Relaxed structures: Zn0.3125Cd0.6875Se/Cd0.6875Mg0.3125S0.875Se0.125 on InP(001)

Each layer is strained to the substrate's lattice, and an alloy is one quasirandom cell.

Bulk Cd0.6875Mg0.3125S0.875Se0.125, strained in its (001) plane (11 Cd, 5 Mg, 14 S and 2 Se atoms), relaxed in r2SCAN+rVV10:
32
Lattice="8.3226 0 0 0 8.3226 0 0 0 11.4752" pbc="T T T"
Mg 4.085 4.161 0.595
Cd 4.151 0.015 0.651
Cd 0.069 4.202 0.684
Cd 0.007 8.276 0.731
S 2.161 4.168 2.111
Se 6.171 4.173 2.083
S 6.224 8.317 2.147
S 2.097 8.317 2.168
Cd 2.076 2.098 3.589
Cd 6.254 2.051 3.638
Cd 2.082 6.226 3.609
Cd 6.25 6.277 3.656
S 0.019 2.137 5.092
S 4.148 2.077 5.059
S 0.015 6.196 5.109
S 4.153 6.241 5.077
Cd 0.015 0.012 6.508
Mg 0.004 4.16 6.491
Cd 4.145 4.158 6.518
Cd 4.15 8.321 6.505
S 6.235 0.038 7.949
S 6.295 4.103 7.883
S 2.018 4.173 7.929
S 2.091 8.312 7.985
Mg 2.143 2.086 9.241
Mg 6.181 2.088 9.285
Mg 2.082 6.238 9.291
Cd 6.234 6.211 9.323
Se 0.015 2.062 10.641
S 4.147 2.134 10.667
S 4.088 6.201 10.71
S 0.066 6.254 10.677

A superlattice of the two layers (33 Cd, 6 Mg, 21 S, 27 Se and 9 Zn atoms), relaxed in r2SCAN:
96
Lattice="8.3226 0 0 0 8.3226 0 0 0 35.4633" pbc="T T T"
Zn 4.186 0.028 0.722
Zn 8.297 0.022 0.726
Cd 4.21 4.142 0.711
Zn 8.29 4.141 0.693
Se 2.079 0.008 2.013
Se 6.244 0.096 2.132
Se 1.973 4.168 2.078
Se 6.362 4.066 2.22
Cd 2.071 2.067 3.645
Zn 6.269 2.056 3.64
Cd 2.064 6.271 3.639
Cd 6.259 6.269 3.689
Se 4.273 2.084 5.101
Se 8.222 2.067 5.134
Se 0.027 6.235 5.289
Se 4.135 6.239 5.258
Cd 0.018 0.044 6.809
Cd 4.134 0.054 6.799
Cd 0.02 4.097 6.821
Cd 4.138 4.106 6.81
Se 6.243 0.005 8.364
Se 6.239 4.159 8.392
Se 2.068 0.113 8.462
Se 2.079 4.033 8.492
Zn 2.053 2.055 9.968
Cd 6.277 2.068 9.978
Cd 2.048 6.248 9.964
Cd 6.277 6.257 9.965
Se 4.057 1.975 11.389
Se 0.108 2.083 11.505
Se 4.173 6.344 11.526
Se 8.311 6.236 11.638
Zn 4.172 0.043 12.893
Zn 8.321 0.038 12.918
Zn 0.007 4.12 12.935
Cd 4.171 4.113 12.92
Se 2.096 0.014 14.224
Se 6.235 0.131 14.292
Se 6.354 4.035 14.401
Se 1.98 4.158 14.36
Cd 6.243 6.275 15.814
Cd 2.092 2.037 15.902
Zn 6.261 2.053 15.861
Cd 2.086 6.297 15.874
Se 8.216 2.028 17.347
Se 4.291 2.111 17.364
Se 8.312 6.282 17.442
Se 4.176 6.213 17.463
Cd 0.029 4.128 18.934
Mg 4.117 4.136 18.94
Cd 4.198 0.028 19.008
Cd 8.295 0.022 19.058
S 2.132 4.141 20.378
Se 6.187 4.154 20.437
S 2.089 0.016 20.465
S 6.24 0.01 20.541
Cd 2.071 2.103 21.921
Cd 2.063 6.217 21.885
Cd 6.258 2.061 22.031
Cd 6.267 6.264 22.008
S 4.13 2.078 23.411
S 4.13 6.244 23.38
S 0.037 2.141 23.461
S 0.037 6.19 23.456
Cd 4.138 4.176 24.846
Cd 4.136 8.308 24.845
Cd 0.022 0.006 24.87
Mg 0.017 4.164 24.855
S 6.288 4.113 26.214
S 6.223 0.043 26.297
S 2.027 4.177 26.277
S 2.096 8.314 26.356
Mg 2.15 2.104 27.597
Mg 6.159 2.107 27.621
Mg 2.09 6.226 27.643
Cd 6.227 6.21 27.677
Se 0.006 2.094 28.971
S 4.141 2.154 29.029
S 0.072 6.233 29.015
S 4.083 6.179 29.071
Cd 4.132 0.013 30.461
Cd 0.076 4.204 30.54
Mg 4.072 4.16 30.468
Cd 0.018 8.283 30.501
Se 6.17 4.18 31.94
S 6.235 8.311 31.907
S 2.156 4.181 32.005
S 2.078 8.31 31.977
Cd 6.266 2.013 33.432
Cd 2.059 2.067 33.438
Cd 2.068 6.264 33.499
Cd 6.255 6.319 33.472
S 4.168 1.953 34.86
S 8.316 2.074 34.942
S 4.18 6.376 34.924
S 8.3 6.252 34.989
